Relaxed structures: Fm-3m Cu(110) on Aem2 Ta3S2(010)

9 cells of Cu(110) on 2 of Ta3S2(010), with [1-1-4] along [100]; the film is strained by +5.0% and −1.3% in the plane and −0.5% along its normal. The learned potential PET-MAD placed the film on the substrate, for up to three pairs of terminations. DFT then relaxed up to 6 Å on each side of the interface, with the rest of the substrate held and the rest of the film rigid, and the same atoms of each slab alone.

The interface (Cu90S32Ta48), relaxed in r2SCAN+rVV10:
170
Lattice="0 7.4763 0 -11.2388 0 0 0 0 43.2" pbc="T T F"
S -7.83 1.159 7.428
S -2.211 1.159 7.428
S -10.643 6.31 7.427
S -5.023 6.31 7.427
Ta -9.85 0.734 8.74
Ta -4.231 0.734 8.74
S -10.543 3.052 8.714
S -4.923 3.052 8.714
S -7.735 4.421 8.712
S -2.116 4.421 8.712
Ta -7.041 6.739 8.741
Ta -1.421 6.739 8.741
Ta -7.043 2.107 9.647
Ta -1.424 2.107 9.647
Ta -9.851 5.37 9.647
Ta -4.231 5.37 9.647
Ta -8.479 0.037 11.12
Ta -2.86 0.037 11.12
Ta -9.935 2.588 11.07
Ta -4.316 2.588 11.07
Ta -7.127 4.886 11.07
Ta -1.508 4.886 11.07
Ta -5.67 7.438 11.118
Ta -0.051 7.438 11.118
Ta -6.992 2.099 12.515
Ta -1.373 2.099 12.515
Ta -9.802 5.378 12.515
Ta -4.182 5.378 12.515
S -10.532 3.11 13.387
S -4.912 3.11 13.387
S -7.722 4.367 13.387
S -2.103 4.367 13.387
Ta -9.841 0.782 13.529
Ta -4.221 0.782 13.529
Ta -7.031 6.695 13.529
Ta -1.411 6.695 13.529
S -7.733 1.29 14.69
S -2.114 1.29 14.69
S -10.543 6.187 14.69
S -4.923 6.187 14.69
S -10.543 1.29 16.084
S -4.923 1.29 16.084
S -7.733 6.187 16.084
S -2.114 6.187 16.084
Ta -7.031 0.782 17.245
Ta -1.411 0.782 17.245
Ta -9.841 6.695 17.245
Ta -4.221 6.695 17.245
S -7.722 3.11 17.387
S -2.103 3.11 17.387
S -10.532 4.367 17.387
S -4.912 4.367 17.387
Ta -9.802 2.099 18.259
Ta -4.182 2.099 18.259
Ta -6.992 5.378 18.259
Ta -1.373 5.378 18.259
Ta -5.621 0.036 19.671
Ta -0.002 0.035 19.671
Ta -7.114 2.601 19.712
Ta -1.492 2.598 19.72
Ta -9.918 4.883 19.7
Ta -4.31 4.886 19.724
Ta -8.427 7.443 19.681
Ta -2.81 7.443 19.668
Ta -9.819 2.124 21.108
Ta -4.171 2.167 21.069
Ta -6.999 5.34 21.119
Ta -1.385 5.34 21.099
Ta -4.178 6.688 22.045
Ta -1.384 0.742 22.061
Ta -6.944 0.788 22.072
S -7.742 3.087 22.108
S -10.545 4.394 22.065
Ta -9.817 6.711 22.058
S -2.112 3.081 22.158
S -4.931 4.38 22.183
S -4.766 1.258 23.215
S -10.556 1.228 23.314
S -2.126 6.177 23.325
S -7.728 6.283 23.26
Cu -1.961 3.501 24.64
Cu -3.183 0.338 24.706
Cu -8.132 2.089 24.715
Cu -4.484 4.499 24.658
Cu -0.471 7.017 24.681
Cu -10.63 2.866 24.839
Cu -9.456 5.984 24.801
Cu -5.93 1.118 24.98
Cu -6.887 5.238 24.964
Cu -3.826 2.392 25.935
Cu -2.543 5.669 25.865
Cu -10.003 0.734 26.015
Cu -1.332 1.548 25.956
Cu -0.089 4.874 25.956
Cu -5.026 6.526 26.009
Cu -6.278 3.232 26.058
Cu -8.799 4.024 26.066
Cu -7.625 7.348 26.068
Cu -1.932 3.633 27.149
Cu -3.172 0.296 27.183
Cu -8.153 1.965 27.219
Cu -4.405 4.452 27.169
Cu -0.696 6.96 27.185
Cu -5.657 1.113 27.318
Cu -10.694 2.807 27.254
Cu -6.934 5.29 27.322
Cu -9.459 6.113 27.25
Cu -2.549 5.702 28.424
Cu -10.056 0.73 28.482
Cu -1.31 1.556 28.464
Cu -3.783 2.38 28.459
Cu -6.289 3.208 28.52
Cu -8.811 4.036 28.514
Cu -0.075 4.882 28.48
Cu -5.034 6.515 28.5
Cu -7.56 7.367 28.517
Cu -3.167 0.303 29.699
Cu -5.663 1.13 29.75
Cu -8.178 1.966 29.719
Cu -10.686 2.8 29.731
Cu -1.931 3.631 29.691
Cu -4.409 4.452 29.7
Cu -9.435 6.121 29.727
Cu -0.689 6.953 29.705
Cu -6.918 5.288 29.756
Cu -10.046 0.72 30.975
Cu -1.305 1.551 30.975
Cu -3.802 2.382 30.975
Cu -6.3 3.212 30.975
Cu -8.797 4.043 30.975
Cu -0.056 4.874 30.975
Cu -2.553 5.704 30.975
Cu -5.051 6.535 30.975
Cu -7.548 7.366 30.975
Cu -3.178 0.304 32.205
Cu -5.676 1.135 32.205
Cu -8.173 1.966 32.205
Cu -10.671 2.797 32.205
Cu -1.929 3.627 32.205
Cu -4.427 4.458 32.205
Cu -6.924 5.289 32.205
Cu -9.422 6.119 32.205
Cu -0.681 6.95 32.205
Cu -10.043 0.72 33.434
Cu -1.302 1.551 33.434
Cu -3.799 2.381 33.434
Cu -6.297 3.212 33.434
Cu -8.794 4.043 33.434
Cu -0.053 4.873 33.434
Cu -2.551 5.704 33.434
Cu -5.048 6.535 33.434
Cu -7.546 7.366 33.434
Cu -3.179 0.302 34.727
Cu -5.676 1.133 34.727
Cu -8.174 1.964 34.727
Cu -10.671 2.795 34.727
Cu -1.93 3.625 34.727
Cu -4.428 4.456 34.727
Cu -6.925 5.287 34.727
Cu -9.422 6.117 34.727
Cu -0.681 6.948 34.727
Cu -10.048 0.717 35.846
Cu -1.307 1.547 35.846
Cu -3.804 2.378 35.846
Cu -6.302 3.209 35.846
Cu -8.8 4.039 35.846
Cu -0.058 4.87 35.846
Cu -2.556 5.701 35.846
Cu -5.053 6.532 35.846
Cu -7.551 7.362 35.846

The strained slab of Fm-3m Cu(110) alone (Cu90), relaxed in r2SCAN+rVV10:
90
Lattice="0 7.4763 0 -11.2388 0 0 0 0 24" pbc="T T F"
Cu -3.177 0.312 6.485
Cu -5.674 1.142 6.485
Cu -8.172 1.973 6.485
Cu -10.669 2.804 6.485
Cu -1.928 3.635 6.485
Cu -4.425 4.465 6.485
Cu -6.923 5.296 6.485
Cu -9.421 6.127 6.485
Cu -0.679 6.957 6.485
Cu -10.045 0.727 7.603
Cu -1.303 1.558 7.603
Cu -3.801 2.389 7.603
Cu -6.298 3.219 7.603
Cu -8.796 4.05 7.603
Cu -0.055 4.881 7.603
Cu -2.552 5.712 7.603
Cu -5.05 6.542 7.603
Cu -7.547 7.373 7.603
Cu -3.176 0.312 8.892
Cu -5.673 1.143 8.892
Cu -8.171 1.974 8.892
Cu -10.668 2.804 8.892
Cu -1.927 3.635 8.892
Cu -4.424 4.466 8.892
Cu -6.922 5.296 8.892
Cu -9.419 6.127 8.892
Cu -0.678 6.958 8.892
Cu -10.044 0.728 10.125
Cu -1.302 1.558 10.125
Cu -3.8 2.389 10.125
Cu -6.298 3.22 10.125
Cu -8.795 4.051 10.125
Cu -0.054 4.881 10.125
Cu -2.551 5.712 10.125
Cu -5.049 6.543 10.125
Cu -7.546 7.373 10.125
Cu -3.176 0.313 11.373
Cu -5.673 1.143 11.373
Cu -8.171 1.974 11.373
Cu -10.668 2.805 11.373
Cu -1.927 3.635 11.373
Cu -4.425 4.466 11.373
Cu -6.922 5.297 11.373
Cu -9.42 6.127 11.373
Cu -0.678 6.958 11.373
Cu -10.044 0.728 12.62
Cu -1.303 1.559 12.62
Cu -3.801 2.389 12.62
Cu -6.298 3.22 12.62
Cu -8.796 4.051 12.62
Cu -0.054 4.882 12.62
Cu -2.552 5.712 12.62
Cu -5.049 6.543 12.62
Cu -7.547 7.374 12.62
Cu -3.176 0.312 13.85
Cu -5.674 1.143 13.85
Cu -8.171 1.974 13.85
Cu -10.669 2.804 13.85
Cu -1.927 3.635 13.85
Cu -4.425 4.466 13.85
Cu -6.923 5.296 13.85
Cu -9.42 6.127 13.85
Cu -0.679 6.958 13.85
Cu -10.041 0.728 15.079
Cu -1.3 1.559 15.079
Cu -3.798 2.389 15.079
Cu -6.295 3.22 15.079
Cu -8.793 4.051 15.079
Cu -0.051 4.881 15.079
Cu -2.549 5.712 15.079
Cu -5.046 6.543 15.079
Cu -7.544 7.373 15.079
Cu -3.177 0.31 16.372
Cu -5.675 1.141 16.372
Cu -8.172 1.972 16.372
Cu -10.67 2.802 16.372
Cu -1.928 3.633 16.372
Cu -4.426 4.464 16.372
Cu -6.923 5.295 16.372
Cu -9.421 6.125 16.372
Cu -0.68 6.956 16.372
Cu -10.046 0.725 17.491
Cu -1.305 1.555 17.491
Cu -3.803 2.386 17.491
Cu -6.3 3.217 17.491
Cu -8.798 4.047 17.491
Cu -0.057 4.878 17.491
Cu -2.554 5.709 17.491
Cu -5.051 6.539 17.491
Cu -7.549 7.37 17.491
